Relaxed crystal structures

Cd24Be7GaSe32 (P-43m), relaxed in r2SCAN+rVV10:
{"group": "P-43m", "cell": {"a": 11.768}, "sites": [["Cd", "12i", 0.2449, 0.2449, 0.4982], ["Cd", "12i", 0.2497, 0.2497, 0], ["Be", "1a", 0, 0, 0], ["Be", "3c", 0, 0.5, 0.5], ["Be", "3d", 0.5, 0, 0], ["Ga", "1b", 0.5, 0.5, 0.5], ["Se", "4e", 0.1119, 0.1119, 0.1119], ["Se", "4e", 0.6223, 0.6223, 0.6223], ["Se", "12i", 0.11, 0.11, 0.6133], ["Se", "12i", 0.3879, 0.3879, 0.1117]]}

BiCd24Be7Se32 (P-43m), relaxed in r2SCAN+rVV10:
{"group": "P-43m", "cell": {"a": 11.82}, "sites": [["Bi", "1a", 0, 0, 0], ["Cd", "12i", 0.2507, 0.2507, 0.5002], ["Cd", "12i", 0.26, 0.26, 0.0048], ["Be", "1b", 0.5, 0.5, 0.5], ["Be", "3c", 0, 0.5, 0.5], ["Be", "3d", 0.5, 0, 0], ["Se", "4e", 0.3882, 0.3882, 0.3882], ["Se", "4e", 0.8611, 0.8611, 0.8611], ["Se", "12i", 0.1124, 0.1124, 0.3889], ["Se", "12i", 0.3917, 0.3917, 0.8859]]}

LiCd24Be7Se32 (P-43m), relaxed in r2SCAN+rVV10:
{"group": "P-43m", "cell": {"a": 11.747}, "sites": [["Li", "1a", 0, 0, 0], ["Cd", "12i", 0.2497, 0.2497, 0.5002], ["Cd", "12i", 0.2526, 0.2526, 0.0019], ["Be", "1b", 0.5, 0.5, 0.5], ["Be", "3c", 0, 0.5, 0.5], ["Be", "3d", 0.5, 0, 0], ["Se", "4e", 0.1227, 0.1227, 0.1227], ["Se", "4e", 0.6121, 0.6121, 0.6121], ["Se", "12i", 0.1123, 0.1123, 0.6123], ["Se", "12i", 0.3899, 0.3899, 0.1131]]}

Cd24Be7SnSe32 (P-43m), relaxed in r2SCAN+rVV10:
{"group": "P-43m", "cell": {"a": 11.805}, "sites": [["Cd", "12i", 0.2409, 0.2409, 0.497], ["Cd", "12i", 0.2495, 0.2495, 0.9994], ["Be", "1a", 0, 0, 0], ["Be", "3c", 0, 0.5, 0.5], ["Be", "3d", 0.5, 0, 0], ["Sn", "1b", 0.5, 0.5, 0.5], ["Se", "4e", 0.1119, 0.1119, 0.1119], ["Se", "4e", 0.6391, 0.6391, 0.6391], ["Se", "12i", 0.1082, 0.1082, 0.614], ["Se", "12i", 0.3874, 0.3874, 0.1115]]}

Cd24Be7SnSe32 (P-43m), relaxed in PBEsol:
{"group": "P-43m", "cell": {"a": 11.761}, "sites": [["Cd", "12i", 0.2409, 0.2409, 0.4976], ["Cd", "12i", 0.2496, 0.2496, 0.9999], ["Be", "1a", 0, 0, 0], ["Be", "3c", 0, 0.5, 0.5], ["Be", "3d", 0.5, 0, 0], ["Sn", "1b", 0.5, 0.5, 0.5], ["Se", "4e", 0.1119, 0.1119, 0.1119], ["Se", "4e", 0.6385, 0.6385, 0.6385], ["Se", "12i", 0.108, 0.108, 0.6141], ["Se", "12i", 0.3875, 0.3875, 0.1116]]}

BiCd24Be7Se32 (P-43m), relaxed in PBEsol:
{"group": "P-43m", "cell": {"a": 11.778}, "sites": [["Bi", "1a", 0, 0, 0], ["Cd", "12i", 0.2508, 0.2508, 0.4996], ["Cd", "12i", 0.2602, 0.2602, 0.0047], ["Be", "1b", 0.5, 0.5, 0.5], ["Be", "3c", 0, 0.5, 0.5], ["Be", "3d", 0.5, 0, 0], ["Se", "4e", 0.3883, 0.3883, 0.3883], ["Se", "4e", 0.862, 0.862, 0.862], ["Se", "12i", 0.1123, 0.1123, 0.3888], ["Se", "12i", 0.3917, 0.3917, 0.8858]]}

MgCd24Be7Se32 (P-43m), relaxed in r2SCAN+rVV10:
{"group": "P-43m", "cell": {"a": 11.761}, "sites": [["Mg", "1a", 0, 0, 0], ["Cd", "12i", 0.2502, 0.2502, 0.4999], ["Cd", "12i", 0.255, 0.255, 0.001], ["Be", "1b", 0.5, 0.5, 0.5], ["Be", "3c", 0, 0.5, 0.5], ["Be", "3d", 0.5, 0, 0], ["Se", "4e", 0.3881, 0.3881, 0.3881], ["Se", "4e", 0.8747, 0.8747, 0.8747], ["Se", "12i", 0.1123, 0.1123, 0.3883], ["Se", "12i", 0.3901, 0.3901, 0.8867]]}

Cd24Be7CrSe32 (P-43m), relaxed in r2SCAN+rVV10:
{"group": "P-43m", "cell": {"a": 11.756}, "sites": [["Cd", "12i", 0.2456, 0.2456, 0.4992], ["Cd", "12i", 0.2499, 0.2499, 0.0002], ["Be", "1a", 0, 0, 0], ["Be", "3c", 0, 0.5, 0.5], ["Be", "3d", 0.5, 0, 0], ["Cr", "1b", 0.5, 0.5, 0.5], ["Se", "4e", 0.1119, 0.1119, 0.1119], ["Se", "4e", 0.6234, 0.6234, 0.6234], ["Se", "12i", 0.1101, 0.1101, 0.6132], ["Se", "12i", 0.3878, 0.3878, 0.1119]]}

Cd24Be7PdSe32 (P-43m), relaxed in r2SCAN+rVV10:
{"group": "P-43m", "cell": {"a": 11.752}, "sites": [["Cd", "12i", 0.2459, 0.2459, 0.4994], ["Cd", "12i", 0.2499, 0.2499, 0.0003], ["Be", "1a", 0, 0, 0], ["Be", "3c", 0, 0.5, 0.5], ["Be", "3d", 0.5, 0, 0], ["Pd", "1b", 0.5, 0.5, 0.5], ["Se", "4e", 0.1119, 0.1119, 0.1119], ["Se", "4e", 0.6232, 0.6232, 0.6232], ["Se", "12i", 0.1101, 0.1101, 0.6132], ["Se", "12i", 0.3878, 0.3878, 0.112]]}

Cd24ZnBe7Se32 (P-43m), relaxed in r2SCAN+rVV10:
{"group": "P-43m", "cell": {"a": 11.744}, "sites": [["Cd", "12i", 0.2501, 0.2501, 0.4999], ["Cd", "12i", 0.2533, 0.2533, 0.0008], ["Zn", "1a", 0, 0, 0], ["Be", "1b", 0.5, 0.5, 0.5], ["Be", "3c", 0, 0.5, 0.5], ["Be", "3d", 0.5, 0, 0], ["Se", "4e", 0.3881, 0.3881, 0.3881], ["Se", "4e", 0.8793, 0.8793, 0.8793], ["Se", "12i", 0.1122, 0.1122, 0.3882], ["Se", "12i", 0.3894, 0.3894, 0.8871]]}

CuCd24Be7Se32 (P-43m), relaxed in r2SCAN+rVV10:
{"group": "P-43m", "cell": {"a": 11.735}, "sites": [["Cu", "1a", 0, 0, 0], ["Cd", "12i", 0.2499, 0.2499, 0.5003], ["Cd", "12i", 0.2521, 0.2521, 0.0007], ["Be", "1b", 0.5, 0.5, 0.5], ["Be", "3c", 0, 0.5, 0.5], ["Be", "3d", 0.5, 0, 0], ["Se", "4e", 0.1184, 0.1184, 0.1184], ["Se", "4e", 0.612, 0.612, 0.612], ["Se", "12i", 0.1121, 0.1121, 0.6122], ["Se", "12i", 0.3892, 0.3892, 0.1128]]}
